Relaxed surfaces of WCrV2 (Fm-3m)

Miller indices refer to the conventional cell with roughly a = 6.0 Å. A slab's termination, or an adsorbate's site, needn't be the most stable one. Unless it was free, the lattice is the bulk crystal's, which may come from another functional.

A (110) slab (8 Cr, 16 V and 8 W atoms), relaxed in r2SCAN:
32
Lattice="7.2669 0 0 2.4223 7.166 0 0 0 21.0333" pbc="T T F"
W 0 0 7.431
Cr 2.422 1.792 7.383
W 4.845 3.583 7.431
Cr 7.267 5.375 7.383
V 4.925 0.957 7.495
V 7.187 2.626 7.495
V 2.503 4.54 7.495
V 4.764 6.209 7.495
W 3.633 0 9.454
V 1.182 0.885 9.476
Cr 6.056 1.792 9.46
V 3.663 2.698 9.476
W 1.211 3.583 9.454
V 6.026 4.468 9.476
Cr 3.633 5.375 9.46
V 8.507 6.281 9.476
W 0 0 11.58
V 4.815 0.885 11.557
Cr 2.422 1.792 11.574
V 7.296 2.698 11.557
W 4.845 3.583 11.58
V 2.393 4.468 11.557
Cr 7.267 5.375 11.574
V 4.874 6.281 11.557
V 1.291 0.957 13.539
V 3.553 2.626 13.539
V 6.136 4.54 13.539
V 8.398 6.209 13.539
W 3.633 0 13.603
W 1.211 3.583 13.603
Cr 6.056 1.792 13.651
Cr 3.633 5.375 13.651

A (110) slab with H added as an adsorbate (8 Cr, 1 H, 16 V and 8 W atoms, net moment 0.3 μB), relaxed in r2SCAN with the first 16 atoms held:
33
Lattice="7.2669 0 0 2.4223 7.166 0 0 0 21.0333" pbc="T T F"
Cr 2.422 1.792 6.133
Cr 7.267 5.375 6.133
W 0 0 6.181
V 4.925 0.957 6.245
V 7.187 2.626 6.245
W 4.845 3.583 6.181
V 2.503 4.54 6.245
V 4.764 6.209 6.245
W 3.633 0 8.204
V 1.182 0.885 8.226
Cr 6.056 1.792 8.21
V 3.663 2.698 8.226
W 1.211 3.583 8.204
V 6.026 4.468 8.226
Cr 3.633 5.375 8.21
V 8.507 6.281 8.226
V 4.815 0.877 10.312
Cr 2.422 1.792 10.327
V 7.297 2.706 10.312
W 4.855 3.591 10.32
V 2.39 4.465 10.315
Cr 7.267 5.375 10.337
V 4.877 6.284 10.315
W 9.679 7.158 10.32
V 1.256 0.953 12.295
V 3.588 2.63 12.295
V 6.128 4.538 12.291
V 8.406 6.211 12.291
Cr 6.056 1.792 12.399
W 8.476 3.585 12.373
Cr 3.633 5.375 12.395
W 6.058 7.164 12.373
H 2.422 1.792 13.473

A (110) slab with H added as an adsorbate (8 Cr, 1 H, 16 V and 8 W atoms, net moment 0.3 μB), relaxed in r2SCAN with the first 16 atoms held:
33
Lattice="7.2669 0 0 2.4223 7.166 0 0 0 21.0333" pbc="T T F"
Cr 2.422 1.792 6.133
Cr 7.267 5.375 6.133
W 0 0 6.181
V 4.925 0.957 6.245
V 7.187 2.626 6.245
W 4.845 3.583 6.181
V 2.503 4.54 6.245
V 4.764 6.209 6.245
W 3.633 0 8.204
V 1.182 0.885 8.226
Cr 6.056 1.792 8.21
V 3.663 2.698 8.226
W 1.211 3.583 8.204
V 6.026 4.468 8.226
Cr 3.633 5.375 8.21
V 8.507 6.281 8.226
V 4.811 0.886 10.308
Cr 2.416 1.796 10.318
V 7.297 2.692 10.31
W 4.848 3.579 10.328
V 2.4 4.458 10.313
Cr 7.271 5.366 10.34
V 4.868 6.286 10.31
W 2.424 7.161 10.327
V 1.263 0.945 12.296
V 3.578 2.637 12.303
V 6.143 4.527 12.317
V 8.425 6.185 12.328
W 3.615 0.022 12.351
Cr 6.047 1.796 12.393
W 1.234 3.544 12.36
Cr 3.627 5.382 12.402
H 6.912 5.868 13.464

A (110) slab with H added as an adsorbate (8 Cr, 1 H, 16 V and 8 W atoms, net moment 0.5 μB), relaxed in r2SCAN with the first 16 atoms held:
33
Lattice="7.2669 0 0 2.4223 7.166 0 0 0 21.0333" pbc="T T F"
Cr 2.422 1.792 6.133
Cr 7.267 5.375 6.133
W 0 0 6.181
V 4.925 0.957 6.245
V 7.187 2.626 6.245
W 4.845 3.583 6.181
V 2.503 4.54 6.245
V 4.764 6.209 6.245
W 3.633 0 8.204
V 1.182 0.885 8.226
Cr 6.056 1.792 8.21
V 3.663 2.698 8.226
W 1.211 3.583 8.204
V 6.026 4.468 8.226
Cr 3.633 5.375 8.21
V 8.507 6.281 8.226
V 4.813 0.886 10.31
Cr 2.421 1.788 10.319
V 7.292 2.701 10.313
W 4.843 3.58 10.331
V 2.388 4.47 10.31
Cr 7.268 5.375 10.316
V 4.878 6.282 10.306
W 2.422 7.164 10.322
V 1.239 0.923 12.332
V 3.537 2.592 12.294
V 6.166 4.548 12.278
V 8.446 6.26 12.337
Cr 6.041 1.807 12.398
W 8.468 3.607 12.354
Cr 3.654 5.348 12.389
W 6.043 7.165 12.354
H 6.929 0.487 13.329

A (110) slab with S added as an adsorbate (8 Cr, 1 S, 16 V and 8 W atoms), relaxed in r2SCAN with the first 16 atoms held:
33
Lattice="7.2669 0 0 2.4223 7.166 0 0 0 21.0333" pbc="T T F"
Cr 2.422 1.792 6.133
Cr 7.267 5.375 6.133
W 0 0 6.181
V 4.925 0.957 6.245
V 7.187 2.626 6.245
W 4.845 3.583 6.181
V 2.503 4.54 6.245
V 4.764 6.209 6.245
W 3.633 0 8.204
V 1.182 0.885 8.226
Cr 6.056 1.792 8.21
V 3.663 2.698 8.226
W 1.211 3.583 8.204
V 6.026 4.468 8.226
Cr 3.633 5.375 8.21
V 8.507 6.281 8.226
W 0 -0.001 10.319
V 4.811 0.883 10.313
Cr 2.44 1.801 10.288
V 7.299 2.693 10.318
W 4.845 3.582 10.342
V 2.39 4.472 10.318
Cr 7.25 5.363 10.288
V 4.879 6.281 10.313
W 3.633 0 12.341
V 1.311 0.961 12.303
V 3.538 2.62 12.263
W 8.477 3.584 12.347
V 6.151 4.546 12.263
V 8.38 6.204 12.304
Cr 6.058 1.759 12.502
Cr 3.631 5.407 12.501
S 2.423 7.165 13.937

A (110) slab with S added as an adsorbate (8 Cr, 1 S, 16 V and 8 W atoms, net moment 0.5 μB), relaxed in r2SCAN with the first 16 atoms held:
33
Lattice="7.2669 0 0 2.4223 7.166 0 0 0 21.0333" pbc="T T F"
Cr 2.422 1.792 6.133
Cr 7.267 5.375 6.133
W 0 0 6.181
V 4.925 0.957 6.245
V 7.187 2.626 6.245
W 4.845 3.583 6.181
V 2.503 4.54 6.245
V 4.764 6.209 6.245
W 3.633 0 8.204
V 1.182 0.885 8.226
Cr 6.056 1.792 8.21
V 3.663 2.698 8.226
W 1.211 3.583 8.204
V 6.026 4.468 8.226
Cr 3.633 5.375 8.21
V 8.507 6.281 8.226
W 0.016 0.013 10.31
V 4.81 0.882 10.321
Cr 2.422 1.791 10.347
V 7.301 2.7 10.32
W 4.828 3.568 10.31
V 2.387 4.463 10.323
Cr 7.267 5.374 10.332
V 4.879 6.285 10.323
V 1.284 0.95 12.295
V 3.559 2.633 12.294
V 6.036 4.482 12.322
V 8.498 6.264 12.322
Cr 6.055 1.793 12.371
W 8.463 3.589 12.394
Cr 3.634 5.374 12.367
W 6.071 7.158 12.394
S 7.265 5.373 14.039

A (110) slab with S added as an adsorbate (8 Cr, 1 S, 16 V and 8 W atoms, net moment 1 μB), relaxed in r2SCAN with the first 16 atoms held:
33
Lattice="7.2669 0 0 2.4223 7.166 0 0 0 21.0333" pbc="T T F"
Cr 2.422 1.792 6.133
Cr 7.267 5.375 6.133
W 0 0 6.181
V 4.925 0.957 6.245
V 7.187 2.626 6.245
W 4.845 3.583 6.181
V 2.503 4.54 6.245
V 4.764 6.209 6.245
W 3.633 0 8.204
V 1.182 0.885 8.226
Cr 6.056 1.792 8.21
V 3.663 2.698 8.226
W 1.211 3.583 8.204
V 6.026 4.468 8.226
Cr 3.633 5.375 8.21
V 8.507 6.281 8.226
W 0.007 0.013 10.341
V 4.806 0.872 10.289
Cr 2.422 1.803 10.335
V 7.296 2.706 10.317
W 4.862 3.584 10.337
V 2.428 4.491 10.265
Cr 7.278 5.374 10.336
V 4.877 6.276 10.326
Cr 5.956 1.727 12.34
V 3.6 2.615 12.292
V 8.38 6.216 12.264
W 6.026 7.134 12.35
V 1.225 0.975 12.4
W 1.27 3.614 12.388
V 6.128 4.502 12.41
Cr 3.624 5.368 12.375
S 7.14 2.677 14.034
